Relaxed surfaces of SnIn3O6 (Ia-3)

Miller indices refer to the conventional cell with roughly a = 10.2 Å. A slab's termination, or an adsorbate's site, needn't be the most stable one. Unless it was free, the lattice is the bulk crystal's, which may come from another functional.

A (111) slab (48 In, 96 O and 16 Sn atoms), relaxed in r2SCAN+rVV10:
160
Lattice="14.4313 0 0 7.2157 12.4979 0 0 0 25.2179" pbc="T T F"
O 14.548 1.903 7.299
O 8.805 11.445 7.299
O 19.941 11.648 7.299
O 3.72 1.76 7.642
O 11.047 2.341 7.642
O 6.88 8.396 7.642
O 7.051 2.208 7.726
O 8.994 5.002 7.726
O 5.602 5.288 7.726
Sn 7.303 0.039 7.792
O 12.553 5.009 7.805
Sn 3.598 6.154 7.792
Sn 10.746 6.305 7.792
O 18.249 8.367 7.805
O 12.493 11.62 7.805
Sn 0 0 8.113
In 9.039 2.937 8.086
In 5.239 3.202 8.086
In 7.369 6.36 8.086
In 11.159 0.283 8.227
In 1.882 2.692 8.227
In 8.607 9.522 8.227
In 12.942 3.017 8.305
In 19.779 9.7 8.305
In 10.573 12.279 8.305
In 14.114 6.087 8.575
In 16.534 9.18 8.575
In 12.646 9.729 8.575
O 15.888 7.108 8.769
O 12.643 7.683 8.769
O 14.763 10.205 8.769
O 9.227 0.823 8.89
O 3.315 4.095 8.89
O 9.105 7.58 8.89
O 14.834 3.994 9.173
O 10.474 10.152 9.173
O 17.986 10.849 9.173
O 1.6 0.814 9.305
O 12.927 0.979 9.305
O 7.12 10.705 9.305
O 5.667 3.185 10.21
O 8.839 3.315 10.21
O 7.141 5.997 10.21
O 6.94 0.126 10.285
O 10.852 5.947 10.285
O 3.855 6.424 10.285
O 12.559 3.454 10.651
O 19.592 9.15 10.651
O 11.143 12.392 10.651
O 14.119 6.173 10.766
O 16.457 9.141 10.766
O 12.718 9.682 10.766
In 8.762 1.182 10.932
In 3.859 4.319 10.932
In 9.026 6.997 10.932
In 16.277 6.97 10.92
In 12.328 7.414 10.92
In 14.688 10.612 10.92
Sn 7.216 4.166 11.231
Sn 14.45 4.159 11.207
Sn 10.808 10.402 11.207
Sn 18.036 10.434 11.207
In 2.071 0.845 11.344
In 5.447 1.267 11.288
In 12.664 1.371 11.344
In 10.611 4.084 11.288
In 5.589 7.147 11.288
In 6.911 10.282 11.344
O 14.774 2.118 11.678
O 8.879 11.142 11.678
O 19.642 11.735 11.678
O 16.361 4.889 11.759
O 10.485 8.383 11.759
O 16.448 11.724 11.759
O 10.562 1.893 11.932
O 3.574 2.404 11.932
O 7.511 8.201 11.932
O 7.253 2.279 12.202
O 5.563 5.077 12.202
O 8.831 5.141 12.202
O 12.816 7.357 13.016
O 16.084 7.421 13.016
O 14.394 10.219 13.016
O 14.136 4.297 13.286
O 18.073 10.094 13.286
O 11.085 10.605 13.286
O 2.005 0.762 13.54
O 5.199 0.774 13.459
O 12.768 1.356 13.54
O 11.162 4.115 13.459
O 5.286 7.609 13.459
O 6.873 10.38 13.54
In 14.735 2.216 13.874
In 16.058 5.351 13.93
In 11.036 8.414 13.93
In 8.983 11.126 13.874
In 16.2 11.231 13.93
In 19.576 11.653 13.874
Sn 3.611 2.063 14.011
Sn 10.839 2.096 14.011
Sn 7.197 8.339 14.011
Sn 14.431 8.332 13.987
In 6.959 1.886 14.297
In 9.319 5.084 14.297
In 5.37 5.528 14.297
In 12.621 5.501 14.286
In 17.788 8.179 14.286
In 12.885 11.316 14.286
O 8.929 2.816 14.452
O 5.19 3.357 14.452
O 7.528 6.325 14.452
O 10.504 0.106 14.566
O 2.055 3.348 14.566
O 9.088 9.044 14.566
O 17.792 6.074 14.933
O 10.795 6.551 14.933
O 14.707 12.372 14.933
O 14.506 6.501 15.008
O 12.808 9.183 15.008
O 15.98 9.313 15.008
O 14.527 1.792 15.913
O 8.72 11.519 15.913
O 20.047 11.684 15.913
O 3.661 1.648 16.045
O 11.173 2.346 16.045
O 6.813 8.504 16.045
O 12.542 4.918 16.328
O 18.332 8.403 16.328
O 12.42 11.675 16.328
O 6.884 2.293 16.449
O 9.004 4.815 16.449
O 5.759 5.39 16.449
In 9.001 2.768 16.643
In 5.113 3.318 16.643
In 7.533 6.411 16.643
In 11.074 0.218 16.913
In 1.868 2.798 16.913
In 8.705 9.481 16.913
In 13.04 2.976 16.991
In 19.765 9.805 16.991
In 10.488 12.215 16.991
Sn 0 0 17.105
In 14.278 6.138 17.132
In 16.408 9.296 17.132
In 12.608 9.561 17.132
O 9.154 0.878 17.413
O 3.398 4.131 17.413
Sn 10.901 6.193 17.426
Sn 18.049 6.344 17.426
O 9.094 7.489 17.413
Sn 14.344 12.459 17.426
O 16.045 7.21 17.491
O 12.653 7.495 17.491
O 14.596 10.29 17.491
O 14.767 4.102 17.576
O 10.6 10.157 17.576
O 17.927 10.737 17.576
O 1.706 0.85 17.919
O 12.842 1.053 17.919
O 7.099 10.595 17.919
